Relaxed structures from a DFT study of an O vacancy holding one H in amorphous In-Ga oxide (In:Ga = 1:1)

They can include metastable forms and reference structures, such as a clean host or a free molecule. Learned potentials proposed many of the starting structures, and made any amorphous part.

A periodic cell (Ga36HIn36O107, charge +1), relaxed in r2SCAN:
180
Lattice="13.1634 0 0 0 13.1634 0 0 0 13.1634" pbc="T T T"
In 8.679 6.757 0.133
O 11.752 10.627 0.318
O 11.762 3.136 0.382
In 0.709 10.139 0.43
Ga 8.566 12.169 0.477
Ga 2.096 0.442 0.616
O 7.481 5.127 0.684
O 2.607 9.213 0.684
O 6.733 12.591 0.771
O 10.31 5.512 0.89
O 10.321 8.134 0.921
O 10.163 0.068 1.045
O 1.445 12.02 1.121
O 3.863 0.761 1.173
O 1.098 1.872 1.234
O 6.131 2.68 1.179
O 9.308 2.796 1.377
Ga 5.471 5.419 1.507
In 2.732 7.324 1.659
Ga 5.914 8.567 1.697
In 4.87 12.02 1.681
Ga 4.408 2.429 1.759
O 3.92 4.239 1.768
Ga 10.813 3.815 1.923
O 4.796 7.132 1.914
O 7.587 7.712 1.935
O 9.117 11.084 1.873
Ga 11.091 6.754 2.169
In 11.253 11.511 2.239
Ga 9.734 1.102 2.515
In 9.065 9.194 2.52
O 1.764 5.717 2.587
O 0.265 10.171 2.585
O 5.625 10.18 2.556
In 7.61 3.368 2.671
O 7.977 1.279 2.926
O 11.8 5.097 2.891
Ga 1.227 11.817 3.037
O 12.735 12.739 2.958
In 0.108 1.593 3.083
O 11.147 2.263 3.127
O 6.497 5.167 3.076
O 3.202 11.532 3.086
Ga 2.679 4.161 3.195
O 12.615 7.469 3.24
O 9.748 7.354 3.433
O 3.951 2.306 3.532
Ga 7.959 6.32 3.465
O 2.45 8.364 3.532
Ga 0.236 5.695 3.573
O 1.005 3.443 3.739
O 9.094 4.762 3.714
O 5.533 12.646 3.828
Ga 0.649 8.894 3.866
O 10.672 10.105 3.87
O 10.119 13.019 3.973
Ga 3.253 9.973 4.064
O 1.715 0.277 4.226
O 7.725 9.596 4.161
Ga 6.288 10.844 4.264
In 3.754 0.365 4.559
In 7.195 0.661 4.693
O 6.659 2.757 4.697
O 3.596 4.62 4.726
O 1.594 10.416 4.877
In 10.993 8.287 4.99
Ga 4.896 3.318 5.063
O 7.491 7.074 5.148
In 10.733 1.47 5.206
O 4.757 9.949 5.16
In 9.582 11.405 5.249
O 12.77 1.518 5.256
Ga 9.929 4.981 5.405
O 0.771 5.564 5.385
O 7.535 11.859 5.354
O 12.99 8.548 5.654
In 0.329 3.447 5.803
Ga 8.02 8.75 5.756
O 11.042 6.399 5.906
Ga 1.059 0.414 6.017
O 8.757 1.557 6.049
O 4.426 1.784 5.996
O 11.063 3.553 5.957
O 4.78 6.912 6.214
In 2.958 5.804 6.274
O 9.649 9.411 6.337
O 5.709 4.399 6.529
O 8.425 4.996 6.497
Ga 6.696 6.012 6.466
Ga 4.966 8.671 6.504
H 6.485 0.781 6.609
O 13.13 12.24 6.555
In 0.526 10.255 6.685
In 7.514 3.171 6.792
O 2.895 12.794 6.763
O 1.468 2.037 6.934
O 10.293 12.748 6.869
In 12.907 6.594 6.988
O 6.734 9.073 7.004
O 1.772 6.961 7.597
In 3.383 1.563 7.728
Ga 9.394 0.943 7.818
O 3.125 4.339 7.817
O 13.083 4.378 7.763
Ga 6.345 0.082 7.995
O 4.171 9.271 8.045
O 5.58 11.585 8.046
In 11.187 3.552 8.139
O 12.035 10.254 8.196
In 3.401 11.258 8.152
In 11.919 12.425 8.226
O 9.235 2.772 8.253
O 6.563 6.338 8.311
Ga 6.651 10.169 8.513
O 1.561 10.266 8.463
In 5.018 4.919 8.639
O 11.396 1.425 8.659
O 6.766 3.411 8.838
O 12.283 7.482 8.769
O 7.978 0.349 8.855
O 5.148 1.145 8.885
In 10.148 9.768 8.922
O 9.424 7.814 9.031
In 1.407 3.629 9.093
O 8.285 10.607 9.129
O 10.448 5.015 9.418
Ga 2.136 6.708 9.372
O 2.521 1.952 9.565
Ga 10.836 6.795 9.649
O 0.26 13.044 9.617
O 3.999 6.71 9.696
Ga 4.445 8.482 9.727
In 0.136 9.344 9.789
O 10.511 11.916 9.834
In 7.642 7.199 9.887
O 6.277 8.887 9.88
In 8.605 3.788 9.972
O 3.275 12.231 10.02
Ga 5.76 2.404 10.104
Ga 12.409 1.301 10.287
O 4.575 3.808 10.391
O 1.833 5.196 10.361
In 8.47 12.3 10.494
O 1.246 7.791 10.574
O 13.151 2.91 10.668
Ga 1.554 12.314 10.708
O 11.368 9.462 10.892
O 3.679 9.589 10.885
O 6.353 11.655 10.872
O 7.789 5.423 10.99
Ga 4.685 12.299 11.249
Ga 3.146 1.819 11.263
O 9.987 3.27 11.425
O 0.572 10.903 11.409
O 4.895 1.058 11.531
O 6.993 2.835 11.509
O 10.829 6.842 11.539
In 11.555 11.563 11.647
O 11.663 0.522 11.771
In 3.44 5.023 11.776
O 8.076 8.037 11.819
In 7.063 9.84 11.782
O 1.969 0.51 11.934
In 11.166 4.82 12.126
Ga 0.861 6.827 12.148
O 8.497 0.522 12.178
O 8.808 11.001 12.178
Ga 6.755 4.536 12.262
O 2.666 3.16 12.411
O 13.154 5.239 12.501
Ga 11.319 8.484 12.51
Ga 3.88 9.714 12.657
In 10.231 1.715 12.774
In 0.593 3.209 12.793
O 5.203 5.339 12.774
In 6.641 1.25 12.931
O 2.502 6.514 12.898
O 4.12 11.563 12.863
O 13.077 8.173 13.034
O 5.617 9.138 13.119

A periodic cell (Ga36HIn36O107, charge +1), relaxed in HSE06:
180
Lattice="13.1634 0 0 0 13.1634 0 0 0 13.1634" pbc="T T T"
In 8.646 6.798 0.158
O 11.738 3.155 0.377
O 11.802 10.729 0.366
In 0.701 10.134 0.461
Ga 8.533 12.188 0.486
Ga 2.088 0.463 0.605
O 7.445 5.177 0.627
O 2.59 9.193 0.643
O 6.716 12.646 0.797
O 10.28 5.542 0.89
O 10.327 8.146 0.893
O 10.128 0.103 1.044
O 1.491 12.018 1.098
O 3.844 0.773 1.195
O 1.058 1.871 1.204
O 6.144 2.669 1.222
O 9.298 2.821 1.398
Ga 5.484 5.41 1.488
In 2.747 7.326 1.651
Ga 5.913 8.577 1.684
In 4.853 12.036 1.68
Ga 4.43 2.416 1.813
O 3.932 4.22 1.813
Ga 10.806 3.836 1.925
O 4.808 7.128 1.887
O 7.595 7.741 1.924
O 9.116 11.105 1.866
Ga 11.086 6.779 2.158
In 11.233 11.571 2.248
Ga 9.74 1.13 2.517
In 9.068 9.226 2.519
O 5.619 10.199 2.521
O 1.769 5.739 2.611
O 0.328 10.193 2.625
In 7.609 3.365 2.713
O 11.822 5.128 2.842
O 12.76 12.769 2.905
O 8.008 1.312 2.989
O 6.532 5.173 3.044
Ga 1.25 11.847 2.99
In 0.106 1.608 3.074
O 11.157 2.287 3.121
O 3.199 11.523 3.103
Ga 2.676 4.192 3.212
O 12.615 7.501 3.243
O 9.75 7.383 3.411
Ga 7.972 6.332 3.464
O 2.463 8.37 3.506
O 3.99 2.27 3.578
Ga 0.227 5.746 3.573
O 1.039 3.409 3.742
O 9.104 4.782 3.722
O 10.674 10.132 3.843
O 5.523 12.645 3.844
Ga 0.678 8.91 3.902
O 10.164 13.037 3.972
O 7.682 9.563 4.119
Ga 3.257 9.966 4.079
O 1.719 0.244 4.241
Ga 6.289 10.843 4.231
In 3.752 0.351 4.586
In 7.182 0.652 4.707
O 6.649 2.747 4.74
O 3.575 4.59 4.764
In 10.99 8.305 4.972
O 1.645 10.329 4.973
Ga 4.875 3.284 5.106
O 4.782 9.934 5.135
In 10.728 1.512 5.187
O 7.506 7.062 5.15
In 9.612 11.422 5.247
O 12.763 1.524 5.252
O 7.569 11.849 5.288
Ga 9.922 4.992 5.419
O 0.751 5.551 5.373
O 12.963 8.558 5.665
Ga 8.012 8.758 5.722
In 0.381 3.43 5.796
O 11.04 6.411 5.883
Ga 1.032 0.392 6.007
O 8.765 1.542 6.047
O 4.421 1.747 6.037
O 11.043 3.555 5.954
O 4.783 6.924 6.194
In 2.975 5.821 6.284
O 9.641 9.414 6.257
O 5.702 4.398 6.541
O 8.412 4.981 6.495
Ga 6.693 6.005 6.461
Ga 4.984 8.678 6.493
H 6.508 0.755 6.63
O 13.127 12.218 6.585
In 0.521 10.236 6.723
In 7.514 3.161 6.795
O 2.9 12.744 6.79
O 1.496 1.999 6.902
O 10.287 12.716 6.895
In 12.899 6.588 6.965
O 6.748 9.08 6.993
O 1.754 6.956 7.58
In 3.369 1.473 7.748
O 13.093 4.326 7.745
Ga 9.376 0.918 7.803
O 3.115 4.397 7.833
Ga 6.346 0.064 8.026
O 4.169 9.261 8.027
In 11.192 3.515 8.113
O 5.593 11.566 8.057
O 12.027 10.246 8.249
In 3.404 11.224 8.169
In 11.905 12.41 8.247
O 9.24 2.737 8.254
O 6.555 6.344 8.298
O 1.559 10.249 8.487
Ga 6.682 10.164 8.508
In 5.019 4.926 8.634
O 11.413 1.412 8.662
O 6.775 3.395 8.827
O 12.292 7.446 8.755
O 7.988 0.313 8.863
O 5.153 1.133 8.902
O 9.442 7.828 9.049
In 1.42 3.641 9.09
In 10.17 9.778 9.057
O 8.299 10.595 9.165
O 10.42 4.995 9.335
Ga 2.131 6.706 9.355
O 2.532 1.97 9.554
Ga 10.838 6.754 9.599
O 0.243 13.021 9.642
O 3.987 6.723 9.67
Ga 4.453 8.481 9.71
In 0.148 9.344 9.814
In 8.614 3.791 9.945
In 7.651 7.202 9.862
O 6.284 8.878 9.861
O 10.519 11.905 9.898
O 3.276 12.221 10.02
Ga 5.755 2.417 10.095
Ga 12.412 1.3 10.285
O 4.582 3.827 10.376
O 1.832 5.202 10.354
In 8.465 12.298 10.522
O 1.233 7.775 10.568
O 0.009 2.896 10.661
Ga 1.559 12.301 10.71
O 7.746 5.414 10.914
O 11.384 9.47 10.934
O 3.696 9.58 10.876
O 6.346 11.651 10.876
Ga 3.138 1.815 11.256
Ga 4.687 12.306 11.253
O 9.962 3.307 11.435
O 0.577 10.898 11.418
O 4.882 1.062 11.538
O 6.969 2.845 11.51
O 10.841 6.81 11.491
In 11.606 11.594 11.682
O 11.648 0.553 11.774
In 3.415 5.008 11.77
O 8.069 8.027 11.801
In 7.048 9.828 11.766
O 1.978 0.5 11.924
Ga 0.859 6.82 12.148
O 8.479 0.539 12.18
Ga 6.735 4.566 12.212
In 11.143 4.83 12.166
O 8.746 11.007 12.203
O 2.635 3.158 12.385
O 13.138 5.235 12.483
Ga 11.317 8.406 12.472
Ga 3.879 9.718 12.647
In 10.208 1.736 12.766
In 0.568 3.212 12.773
O 5.165 5.293 12.77
In 6.628 1.28 12.932
O 2.482 6.484 12.914
O 4.138 11.559 12.863
O 13.067 8.17 13.027
O 5.613 9.13 13.104

A periodic cell (Ga36HIn36O107, charge -1), relaxed in r2SCAN:
180
Lattice="13.1634 0 0 0 13.1634 0 0 0 13.1634" pbc="T T T"
In 8.685 6.801 0.125
O 11.788 3.189 0.422
O 11.873 10.784 0.404
In 0.778 10.182 0.512
Ga 8.577 12.234 0.503
Ga 2.173 0.507 0.606
O 7.463 5.165 0.569
O 2.677 9.231 0.709
O 6.765 12.699 0.794
O 10.302 5.569 0.879
O 10.388 8.184 0.889
O 10.176 0.146 1.061
O 3.942 0.836 1.131
O 1.162 1.927 1.236
O 6.169 2.718 1.187
O 1.62 12.059 1.156
O 9.305 2.845 1.4
Ga 5.571 5.482 1.394
In 2.804 7.311 1.632
Ga 5.989 8.633 1.606
Ga 4.422 2.531 1.731
O 4.013 4.382 1.671
In 4.893 12.095 1.711
O 4.88 7.19 1.831
O 7.657 7.776 1.865
O 9.138 11.169 1.916
Ga 10.8 3.865 1.953
Ga 11.143 6.811 2.142
In 11.28 11.637 2.275
O 5.779 10.257 2.443
Ga 9.748 1.166 2.536
O 1.776 5.704 2.489
In 9.116 9.253 2.483
In 7.599 3.384 2.712
O 0.415 10.253 2.719
O 11.822 5.158 2.85
O 12.836 12.844 2.874
O 8.018 1.318 3.017
O 6.591 5.253 3.003
Ga 1.334 11.923 3.046
In 0.136 1.685 3.076
O 11.158 2.321 3.148
Ga 2.729 4.189 3.148
O 12.657 7.51 3.238
O 3.26 11.449 3.196
O 3.764 2.528 3.435
O 9.778 7.386 3.39
Ga 0.282 5.696 3.535
Ga 8.036 6.358 3.476
O 2.464 8.286 3.526
O 0.953 3.562 3.719
O 9.138 4.77 3.739
O 10.731 10.131 3.832
O 5.537 12.622 3.81
Ga 0.708 8.9 3.948
O 10.238 13.034 3.955
O 7.793 9.57 4.146
Ga 3.308 9.845 4.102
Ga 6.36 10.827 4.203
O 1.798 0.198 4.335
O 6.517 2.779 4.622
In 7.077 0.674 4.713
O 3.565 4.722 4.719
Ga 4.736 3.274 5.002
In 10.993 8.3 4.968
O 4.923 9.742 4.99
In 3.777 13.002 5.034
O 1.79 10.229 5.129
In 10.747 1.489 5.236
O 12.794 1.59 5.222
O 7.571 7.075 5.18
In 9.634 11.423 5.209
O 7.603 11.866 5.279
O 0.773 5.659 5.363
Ga 9.917 4.977 5.459
O 12.947 8.598 5.68
In 0.323 3.555 5.797
Ga 8.047 8.784 5.782
O 8.71 1.635 5.944
O 4.295 1.731 5.923
O 11.014 6.419 5.913
O 11.08 3.561 5.972
Ga 0.945 0.488 6.064
O 4.835 6.973 6.246
In 2.992 5.892 6.281
O 9.694 9.461 6.309
Ga 6.657 6.017 6.439
O 5.642 4.404 6.495
O 8.386 4.93 6.503
O 12.933 12.271 6.471
Ga 5.072 8.742 6.55
H 6.591 0.779 6.661
In 7.381 3.145 6.71
In 0.45 10.326 6.727
O 4.787 12.017 6.689
O 10.252 12.859 6.865
O 1.403 2.219 6.992
In 12.906 6.646 6.986
O 2.427 12.934 7.004
O 6.825 9.138 7.079
O 1.779 7.012 7.598
Ga 9.068 0.874 7.669
In 3.347 1.58 7.729
O 3.13 4.405 7.807
O 13.058 4.507 7.769
Ga 6.134 12.802 7.837
O 4.195 9.348 8.039
In 11.242 3.477 8.149
In 3.318 11.293 8.056
O 9.336 2.594 8.311
O 6.573 6.307 8.289
O 12.028 10.341 8.273
In 11.886 12.546 8.267
O 1.54 10.268 8.478
In 5.026 4.907 8.633
Ga 6.709 10.436 8.551
O 11.834 1.538 8.677
O 12.263 7.554 8.748
O 7.831 0.249 8.821
O 5.139 0.99 8.773
O 6.789 3.344 8.762
In 1.4 3.645 9.017
O 9.459 7.798 8.985
In 10.201 9.757 9.023
O 10.437 4.988 9.328
Ga 2.163 6.722 9.365
O 8.344 10.461 9.453
O 2.489 1.958 9.565
Ga 10.849 6.752 9.584
O 4.023 6.741 9.666
Ga 4.477 8.534 9.711
O 0.293 12.928 9.728
In 7.643 7.256 9.812
In 0.172 9.388 9.829
In 8.636 3.76 9.905
O 6.287 8.93 9.857
O 10.55 12.024 9.893
Ga 5.794 2.274 9.973
O 3.35 12.158 10.007
O 4.587 3.697 10.325
O 1.871 5.188 10.328
Ga 12.628 1.32 10.354
In 8.513 12.378 10.509
O 1.21 7.765 10.557
Ga 1.657 12.256 10.75
O 0.102 2.965 10.765
O 7.804 5.431 10.849
O 3.603 9.515 10.909
O 11.41 9.528 10.948
O 6.401 11.705 10.921
Ga 3.196 1.883 11.231
Ga 4.728 12.321 11.261
O 7.004 2.844 11.419
O 9.987 3.341 11.448
O 4.936 1.075 11.473
O 10.921 6.836 11.477
O 0.661 10.875 11.494
In 3.473 5.033 11.719
In 7.192 9.864 11.685
In 11.639 11.641 11.691
O 11.771 0.6 11.826
O 8.184 8.045 11.758
O 2.065 0.516 11.921
Ga 6.773 4.572 12.12
O 8.539 0.6 12.178
In 11.203 4.843 12.16
Ga 0.901 6.867 12.168
O 8.869 11.08 12.228
O 2.74 3.183 12.437
Ga 11.371 8.441 12.469
O 0.023 5.295 12.558
O 5.249 5.427 12.621
Ga 3.942 9.726 12.649
In 10.279 1.766 12.77
In 0.653 3.284 12.836
In 6.663 1.318 12.9
O 2.555 6.539 12.859
O 4.166 11.579 12.873
O 5.702 9.159 13.02
O 13.118 8.215 13.062

A periodic cell (Ga36HIn36O107, charge -1), relaxed in HSE06:
180
Lattice="13.1634 0 0 0 13.1634 0 0 0 13.1634" pbc="T T T"
In 8.669 6.832 0.14
O 11.769 3.201 0.417
O 11.91 10.843 0.407
O 7.441 5.204 0.516
In 0.782 10.179 0.529
Ga 8.559 12.244 0.503
Ga 2.16 0.515 0.612
O 2.668 9.214 0.683
O 6.758 12.737 0.809
O 10.28 5.591 0.882
O 10.399 8.191 0.881
O 10.154 0.171 1.065
O 3.923 0.846 1.152
O 1.121 1.921 1.217
O 6.181 2.7 1.216
O 1.627 12.061 1.16
O 9.299 2.861 1.421
Ga 5.58 5.48 1.374
In 2.816 7.308 1.628
Ga 5.99 8.643 1.599
O 4.032 4.374 1.695
In 4.887 12.112 1.708
Ga 4.438 2.527 1.76
O 4.89 7.19 1.811
O 7.665 7.808 1.846
O 9.158 11.174 1.894
Ga 10.797 3.873 1.955
Ga 11.141 6.824 2.139
In 11.279 11.661 2.264
O 5.756 10.271 2.422
Ga 9.752 1.182 2.545
O 1.794 5.713 2.518
In 9.118 9.272 2.485
In 7.599 3.38 2.739
O 0.43 10.259 2.725
O 11.837 5.172 2.811
O 12.84 12.856 2.867
O 6.631 5.256 2.969
Ga 1.336 11.93 3.043
O 8.041 1.347 3.071
In 0.116 1.695 3.072
O 11.161 2.333 3.151
Ga 2.736 4.193 3.164
O 12.658 7.514 3.238
O 3.258 11.455 3.203
O 9.776 7.402 3.38
O 3.764 2.533 3.452
Ga 0.281 5.706 3.533
Ga 8.056 6.355 3.487
O 2.463 8.302 3.501
O 0.959 3.547 3.716
O 9.149 4.777 3.761
O 10.729 10.149 3.81
O 5.529 12.63 3.817
Ga 0.711 8.905 3.951
O 10.252 13.056 3.968
O 7.745 9.541 4.103
Ga 3.298 9.852 4.1
Ga 6.351 10.829 4.175
O 1.801 0.166 4.365
O 6.5 2.771 4.647
In 7.077 0.664 4.726
O 3.547 4.705 4.753
Ga 4.716 3.256 5.029
In 10.99 8.308 4.958
O 4.914 9.757 4.983
In 3.777 12.993 5.042
O 1.789 10.196 5.147
In 10.742 1.506 5.246
O 12.79 1.591 5.228
O 7.578 7.066 5.181
In 9.654 11.438 5.204
O 7.626 11.854 5.214
O 0.75 5.639 5.358
Ga 9.919 4.979 5.482
O 12.93 8.608 5.673
Ga 8.034 8.793 5.745
In 0.354 3.54 5.794
O 4.281 1.711 5.942
O 11.015 6.428 5.904
O 8.704 1.644 5.971
O 11.071 3.555 5.987
Ga 0.936 0.477 6.072
O 4.836 6.99 6.231
O 9.68 9.463 6.233
In 3.009 5.904 6.294
Ga 6.654 6.023 6.44
O 5.639 4.414 6.505
O 8.379 4.925 6.506
Ga 5.075 8.757 6.538
O 12.926 12.259 6.496
H 6.608 0.738 6.66
In 7.369 3.153 6.7
In 0.436 10.319 6.729
O 4.753 12.031 6.705
O 10.246 12.861 6.875
O 1.428 2.207 6.978
In 12.903 6.629 6.975
O 2.392 12.909 7.042
O 6.828 9.147 7.054
O 1.768 7.002 7.585
Ga 9.059 0.873 7.681
In 3.342 1.512 7.742
O 3.135 4.454 7.824
O 13.073 4.474 7.762
Ga 6.127 12.781 7.856
O 4.203 9.355 8.029
In 11.262 3.454 8.15
In 3.304 11.274 8.06
O 6.568 6.32 8.281
O 12.017 10.328 8.299
In 11.87 12.53 8.28
O 9.378 2.564 8.355
O 1.532 10.242 8.466
Ga 6.73 10.429 8.541
In 5.034 4.922 8.634
O 11.867 1.519 8.669
O 6.813 3.327 8.748
O 12.281 7.518 8.742
O 7.842 0.232 8.836
O 5.149 0.989 8.777
In 1.428 3.65 9.007
O 9.482 7.816 9.014
In 10.22 9.77 9.133
O 10.437 4.978 9.29
Ga 2.166 6.717 9.351
O 8.352 10.463 9.459
O 2.515 1.975 9.561
Ga 10.86 6.732 9.567
O 4.019 6.761 9.638
Ga 4.488 8.54 9.698
In 7.657 7.258 9.795
O 6.299 8.923 9.837
In 0.185 9.373 9.826
O 0.263 12.892 9.774
In 8.651 3.76 9.893
O 10.557 12.007 9.933
Ga 5.796 2.288 9.962
O 3.347 12.153 10.004
O 4.613 3.724 10.312
O 1.883 5.187 10.319
Ga 12.629 1.316 10.353
In 8.504 12.369 10.525
O 1.211 7.753 10.552
O 0.13 2.945 10.754
O 7.773 5.42 10.786
Ga 1.665 12.244 10.758
O 3.63 9.517 10.905
O 6.388 11.695 10.915
O 11.44 9.53 10.974
Ga 3.188 1.865 11.237
Ga 4.728 12.323 11.259
O 6.991 2.849 11.418
O 4.929 1.076 11.475
O 9.974 3.367 11.464
O 10.931 6.825 11.462
O 0.682 10.858 11.499
In 3.454 5.015 11.721
O 8.164 8.033 11.749
In 7.171 9.853 11.674
In 11.713 11.667 11.688
O 11.754 0.622 11.823
O 2.07 0.501 11.926
Ga 6.757 4.593 12.077
O 8.531 0.607 12.18
In 11.183 4.857 12.192
Ga 0.901 6.859 12.165
O 8.804 11.078 12.238
O 2.719 3.175 12.421
O 0.013 5.284 12.531
Ga 11.383 8.41 12.461
O 5.222 5.398 12.612
Ga 3.942 9.733 12.646
In 10.263 1.778 12.768
In 0.633 3.279 12.818
In 6.662 1.337 12.896
O 2.538 6.509 12.875
O 4.174 11.582 12.875
O 5.697 9.164 13.015
O 13.122 8.209 13.06

A periodic cell (Ga36HIn36O107, charge +1), relaxed in r2SCAN:
180
Lattice="13.1634 0 0 0 13.1634 0 0 0 13.1634" pbc="T T T"
In 8.645 6.753 0.116
O 11.754 10.645 0.326
O 11.727 3.135 0.406
In 0.703 10.144 0.409
Ga 8.556 12.169 0.455
Ga 2.102 0.449 0.604
O 2.614 9.23 0.641
O 7.422 5.145 0.68
O 6.736 12.613 0.775
O 10.253 5.495 0.888
O 10.319 8.124 0.906
O 10.13 0.073 1.054
O 1.488 12.007 1.091
O 3.857 0.751 1.207
O 1.086 1.87 1.208
O 6.143 2.642 1.245
O 9.25 2.757 1.421
Ga 5.488 5.379 1.511
In 2.736 7.349 1.622
Ga 5.908 8.543 1.663
In 4.884 12.005 1.664
O 9.096 11.069 1.844
Ga 4.439 2.37 1.874
Ga 10.753 3.811 1.943
O 3.923 4.169 1.853
O 4.796 7.097 1.888
O 7.58 7.691 1.906
Ga 11.061 6.747 2.143
In 11.228 11.527 2.243
Ga 9.695 1.074 2.547
In 9.056 9.181 2.498
O 5.594 10.148 2.528
O 1.716 5.765 2.563
O 0.298 10.175 2.581
In 7.589 3.299 2.776
O 11.79 5.106 2.861
O 12.753 12.75 2.893
In 0.076 1.608 3.038
Ga 1.236 11.825 2.986
O 7.99 1.243 3.123
O 11.126 2.26 3.128
O 6.49 5.131 3.105
O 3.212 11.531 3.1
Ga 2.612 4.244 3.173
O 12.582 7.497 3.242
O 9.729 7.332 3.414
Ga 7.959 6.298 3.462
O 2.457 8.356 3.502
Ga 0.194 5.746 3.572
O 4.097 2.168 3.66
O 1.009 3.43 3.721
O 9.097 4.732 3.722
O 10.671 10.083 3.837
O 5.57 12.587 3.845
Ga 0.662 8.905 3.871
O 10.198 12.971 3.958
O 7.685 9.511 4.11
Ga 3.271 9.95 4.055
O 1.72 0.267 4.186
Ga 6.31 10.803 4.238
In 3.756 0.216 4.552
O 3.532 4.594 4.732
O 6.65 2.76 4.789
In 7.167 0.609 4.903
O 1.629 10.372 4.901
Ga 4.907 3.39 5.03
In 10.998 8.269 4.956
O 4.771 9.934 5.149
In 10.737 1.465 5.197
O 12.774 1.53 5.223
O 7.514 7.042 5.155
In 9.642 11.39 5.262
Ga 9.925 4.966 5.416
O 0.765 5.575 5.368
O 7.588 11.75 5.364
O 12.986 8.545 5.651
Ga 8.03 8.741 5.732
In 0.357 3.447 5.794
Ga 1.019 0.414 5.934
O 11.043 6.389 5.893
O 11.078 3.554 5.958
O 8.817 1.561 6.082
O 4.403 1.866 6.137
O 4.781 6.909 6.165
In 2.945 5.854 6.264
O 9.666 9.386 6.306
H 5.28 1.49 6.402
O 5.681 4.414 6.542
O 8.429 4.977 6.521
Ga 6.706 6 6.474
Ga 4.993 8.656 6.486
O 0.005 12.224 6.551
In 0.557 10.23 6.697
O 2.986 12.723 6.687
In 7.521 3.153 6.845
O 1.53 1.985 6.866
O 10.331 12.733 6.864
In 12.898 6.606 6.98
O 6.754 9.056 6.996
O 1.755 7.034 7.578
Ga 6.394 0.122 7.723
O 13.092 4.36 7.742
Ga 9.437 0.938 7.84
In 3.276 1.337 7.864
O 3.06 4.468 7.853
O 4.169 9.212 8.026
O 5.605 11.595 8.031
In 11.18 3.559 8.133
In 3.46 11.197 8.146
O 12.055 10.245 8.198
In 11.945 12.415 8.221
O 9.233 2.775 8.293
O 6.54 6.348 8.311
Ga 6.678 10.186 8.486
O 1.581 10.3 8.477
O 11.391 1.422 8.643
In 4.994 4.917 8.635
O 7.971 0.332 8.786
O 5.18 1.134 8.791
O 12.3 7.466 8.782
O 6.752 3.445 8.859
In 10.165 9.767 8.938
O 9.44 7.806 9.017
In 1.397 3.68 9.112
O 8.3 10.586 9.149
Ga 2.132 6.737 9.347
O 10.46 5.006 9.44
O 2.453 1.98 9.604
Ga 10.844 6.789 9.648
O 0.276 13.083 9.597
O 3.99 6.708 9.737
Ga 4.467 8.475 9.726
In 0.147 9.366 9.8
O 10.518 11.926 9.819
In 7.65 7.208 9.868
O 6.291 8.893 9.859
In 8.594 3.797 9.993
O 3.272 12.292 9.956
Ga 5.743 2.377 10.065
Ga 12.394 1.311 10.283
O 4.52 3.764 10.364
O 1.773 5.255 10.375
In 8.446 12.328 10.456
O 1.275 7.83 10.573
O 13.107 2.936 10.666
Ga 1.556 12.332 10.691
O 3.715 9.648 10.838
O 11.367 9.467 10.892
O 6.359 11.661 10.877
O 7.774 5.441 11.001
Ga 4.686 12.308 11.203
Ga 3.148 1.861 11.283
O 0.565 10.929 11.395
O 4.889 1.069 11.494
O 6.96 2.841 11.499
O 9.944 3.282 11.467
O 10.825 6.842 11.536
In 3.418 5.042 11.738
In 11.512 11.569 11.655
O 11.649 0.532 11.768
O 8.097 8.053 11.799
In 7.08 9.849 11.755
O 1.992 0.515 11.926
In 11.144 4.821 12.134
Ga 0.853 6.822 12.12
O 8.83 11.027 12.145
O 8.482 0.535 12.163
Ga 6.728 4.537 12.251
O 2.623 3.199 12.402
O 13.126 5.252 12.523
Ga 11.313 8.472 12.497
Ga 3.891 9.739 12.622
In 10.211 1.713 12.79
In 0.557 3.22 12.792
O 5.151 5.262 12.79
O 4.132 11.585 12.832
In 6.63 1.268 12.925
O 2.487 6.514 12.888
O 13.076 8.179 13.012
O 5.619 9.128 13.084
